Relaxed structures from a DFT study of a single Rh adatom at an A step (with a square microfacet), with Ti in every second site of its edge, of Rh(111)

They can include metastable forms and reference structures, such as a clean host or a free molecule. Learned potentials proposed many of the starting structures, and made any amorphous part.

A clean slab (Rh78Ti2, net moment 4.6 μB), relaxed in r2SCAN+rVV10 with the first 40 atoms held:
80
Lattice="10.7147 0 0 0 11.0444 0 0 0 24.2" pbc="T T F"
Rh 0 1.299 2
Rh 2.679 1.299 2
Rh 5.357 1.299 2
Rh 8.036 1.299 2
Rh 1.339 10.07 2.459
Rh 4.018 10.07 2.459
Rh 6.697 10.07 2.459
Rh 9.375 10.07 2.459
Rh 0 7.796 2.919
Rh 2.679 7.796 2.919
Rh 5.357 7.796 2.919
Rh 8.036 7.796 2.919
Rh 1.339 5.522 3.378
Rh 4.018 5.522 3.378
Rh 6.697 5.522 3.378
Rh 9.375 5.522 3.378
Rh 0 3.248 3.837
Rh 2.679 3.248 3.837
Rh 5.357 3.248 3.837
Rh 8.036 3.248 3.837
Rh 1.339 0.974 4.297
Rh 4.018 0.974 4.297
Rh 6.697 0.974 4.297
Rh 9.375 0.974 4.297
Rh 0 9.745 4.756
Rh 2.679 9.745 4.756
Rh 5.357 9.745 4.756
Rh 8.036 9.745 4.756
Rh 1.339 7.471 5.216
Rh 4.018 7.471 5.216
Rh 6.697 7.471 5.216
Rh 9.375 7.471 5.216
Rh 0 5.197 5.675
Rh 2.679 5.197 5.675
Rh 5.357 5.197 5.675
Rh 8.036 5.197 5.675
Rh 1.339 2.924 6.134
Rh 4.018 2.924 6.134
Rh 6.697 2.924 6.134
Rh 9.375 2.924 6.134
Rh 0.004 0.654 6.595
Rh 2.675 0.654 6.595
Rh 5.361 0.654 6.595
Rh 8.032 0.654 6.595
Rh 1.339 9.439 7.027
Rh 4.018 9.42 7.015
Rh 6.697 9.439 7.027
Rh 9.375 9.42 7.015
Rh 0 7.165 7.498
Rh 2.679 7.165 7.498
Rh 5.357 7.165 7.498
Rh 8.036 7.165 7.498
Rh 1.339 4.888 7.929
Rh 4.018 4.889 7.935
Rh 6.697 4.888 7.929
Rh 9.375 4.889 7.935
Rh 2.69 2.599 8.421
Rh 5.346 2.599 8.421
Rh 8.047 2.599 8.421
Rh 10.704 2.599 8.421
Rh 1.339 0.321 8.953
Rh 4.018 0.339 8.988
Rh 6.697 0.321 8.953
Rh 9.375 0.339 8.988
Rh 0.001 9.115 9.292
Rh 2.678 9.115 9.292
Rh 5.358 9.115 9.292
Rh 8.035 9.115 9.292
Rh 4.018 6.812 9.765
Rh 9.375 6.812 9.765
Rh 1.339 6.869 9.764
Rh 6.697 6.869 9.764
Rh 2.681 4.566 10.197
Rh 5.355 4.566 10.197
Rh 8.039 4.566 10.197
Rh 10.712 4.566 10.197
Ti 4.018 2.269 10.528
Ti 9.375 2.269 10.528
Rh 1.339 2.314 10.647
Rh 6.697 2.314 10.647

A clean slab (Rh78Ti2), relaxed in PBEsol with the first 40 atoms held:
80
Lattice="10.692 0 0 0 11.0211 0 0 0 24.1489" pbc="T T F"
Rh 0 1.297 1.996
Rh 2.673 1.297 1.996
Rh 5.346 1.297 1.996
Rh 8.019 1.297 1.996
Rh 1.337 10.049 2.454
Rh 4.01 10.049 2.454
Rh 6.683 10.049 2.454
Rh 9.356 10.049 2.454
Rh 0 7.78 2.913
Rh 2.673 7.78 2.913
Rh 5.346 7.78 2.913
Rh 8.019 7.78 2.913
Rh 1.337 5.511 3.371
Rh 4.01 5.511 3.371
Rh 6.683 5.511 3.371
Rh 9.356 5.511 3.371
Rh 0 3.241 3.829
Rh 2.673 3.241 3.829
Rh 5.346 3.241 3.829
Rh 8.019 3.241 3.829
Rh 1.337 0.972 4.288
Rh 4.01 0.972 4.288
Rh 6.683 0.972 4.288
Rh 9.356 0.972 4.288
Rh 0 9.725 4.746
Rh 2.673 9.725 4.746
Rh 5.346 9.725 4.746
Rh 8.019 9.725 4.746
Rh 1.337 7.455 5.205
Rh 4.01 7.455 5.205
Rh 6.683 7.455 5.205
Rh 9.356 7.455 5.205
Rh 0 5.186 5.663
Rh 2.673 5.186 5.663
Rh 5.346 5.186 5.663
Rh 8.019 5.186 5.663
Rh 1.337 2.917 6.122
Rh 4.01 2.917 6.122
Rh 6.683 2.917 6.122
Rh 9.356 2.917 6.122
Rh 0.004 0.654 6.576
Rh 2.669 0.654 6.576
Rh 5.35 0.654 6.576
Rh 8.015 0.654 6.576
Rh 1.337 9.42 7.004
Rh 4.01 9.402 6.992
Rh 6.683 9.42 7.004
Rh 9.356 9.402 6.992
Rh 0 7.151 7.474
Rh 2.673 7.151 7.474
Rh 5.346 7.151 7.474
Rh 8.019 7.151 7.474
Rh 1.337 4.88 7.908
Rh 4.01 4.877 7.913
Rh 6.683 4.88 7.908
Rh 9.356 4.877 7.913
Rh 2.685 2.592 8.402
Rh 5.335 2.592 8.402
Rh 8.031 2.592 8.402
Rh 10.681 2.592 8.402
Rh 1.337 0.322 8.931
Rh 4.01 0.332 8.949
Rh 6.683 0.322 8.931
Rh 9.356 0.332 8.949
Rh 0.002 9.093 9.26
Rh 2.671 9.093 9.26
Rh 5.348 9.093 9.26
Rh 8.017 9.093 9.26
Rh 4.01 6.8 9.732
Rh 9.356 6.8 9.732
Rh 1.337 6.858 9.728
Rh 6.683 6.858 9.728
Rh 2.676 4.564 10.165
Rh 5.343 4.564 10.165
Rh 8.022 4.564 10.165
Rh 10.689 4.564 10.165
Ti 4.01 2.295 10.516
Ti 9.356 2.295 10.516
Rh 1.337 2.324 10.608
Rh 6.683 2.324 10.608

A clean slab (Rh78Ti2), relaxed in RPBE with the first 40 atoms held:
80
Lattice="10.9002 0 0 0 11.2357 0 0 0 24.6191" pbc="T T F"
Rh 0 1.322 2.035
Rh 2.725 1.322 2.035
Rh 5.45 1.322 2.035
Rh 8.175 1.322 2.035
Rh 1.363 10.244 2.502
Rh 4.088 10.244 2.502
Rh 6.813 10.244 2.502
Rh 9.538 10.244 2.502
Rh 0 7.931 2.969
Rh 2.725 7.931 2.969
Rh 5.45 7.931 2.969
Rh 8.175 7.931 2.969
Rh 1.363 5.618 3.437
Rh 4.088 5.618 3.437
Rh 6.813 5.618 3.437
Rh 9.538 5.618 3.437
Rh 0 3.305 3.904
Rh 2.725 3.305 3.904
Rh 5.45 3.305 3.904
Rh 8.175 3.305 3.904
Rh 1.363 0.991 4.371
Rh 4.088 0.991 4.371
Rh 6.813 0.991 4.371
Rh 9.538 0.991 4.371
Rh 0 9.914 4.839
Rh 2.725 9.914 4.839
Rh 5.45 9.914 4.839
Rh 8.175 9.914 4.839
Rh 1.363 7.601 5.306
Rh 4.088 7.601 5.306
Rh 6.813 7.601 5.306
Rh 9.538 7.601 5.306
Rh 0 5.287 5.773
Rh 2.725 5.287 5.773
Rh 5.45 5.287 5.773
Rh 8.175 5.287 5.773
Rh 1.363 2.974 6.241
Rh 4.088 2.974 6.241
Rh 6.813 2.974 6.241
Rh 9.538 2.974 6.241
Rh 0.004 0.668 6.698
Rh 2.721 0.668 6.698
Rh 5.455 0.668 6.698
Rh 8.171 0.668 6.698
Rh 1.363 9.605 7.136
Rh 4.088 9.585 7.122
Rh 6.813 9.605 7.136
Rh 9.538 9.585 7.122
Rh 0 7.29 7.617
Rh 2.725 7.29 7.617
Rh 5.45 7.29 7.617
Rh 8.175 7.29 7.617
Rh 1.363 4.975 8.059
Rh 4.088 4.971 8.065
Rh 6.813 4.975 8.059
Rh 9.538 4.971 8.065
Rh 2.736 2.64 8.567
Rh 5.439 2.64 8.567
Rh 8.186 2.64 8.567
Rh 10.89 2.64 8.567
Rh 1.363 0.325 9.103
Rh 4.088 0.342 9.136
Rh 6.813 0.325 9.103
Rh 9.538 0.342 9.136
Rh 0.002 9.273 9.436
Rh 2.724 9.273 9.436
Rh 5.452 9.273 9.436
Rh 8.174 9.273 9.436
Rh 4.088 6.928 9.92
Rh 9.538 6.928 9.92
Rh 1.363 6.997 9.916
Rh 6.813 6.997 9.916
Rh 2.729 4.648 10.365
Rh 5.446 4.648 10.365
Rh 8.179 4.648 10.365
Rh 10.897 4.648 10.365
Ti 4.088 2.343 10.694
Ti 9.538 2.343 10.694
Rh 1.363 2.361 10.828
Rh 6.813 2.361 10.828
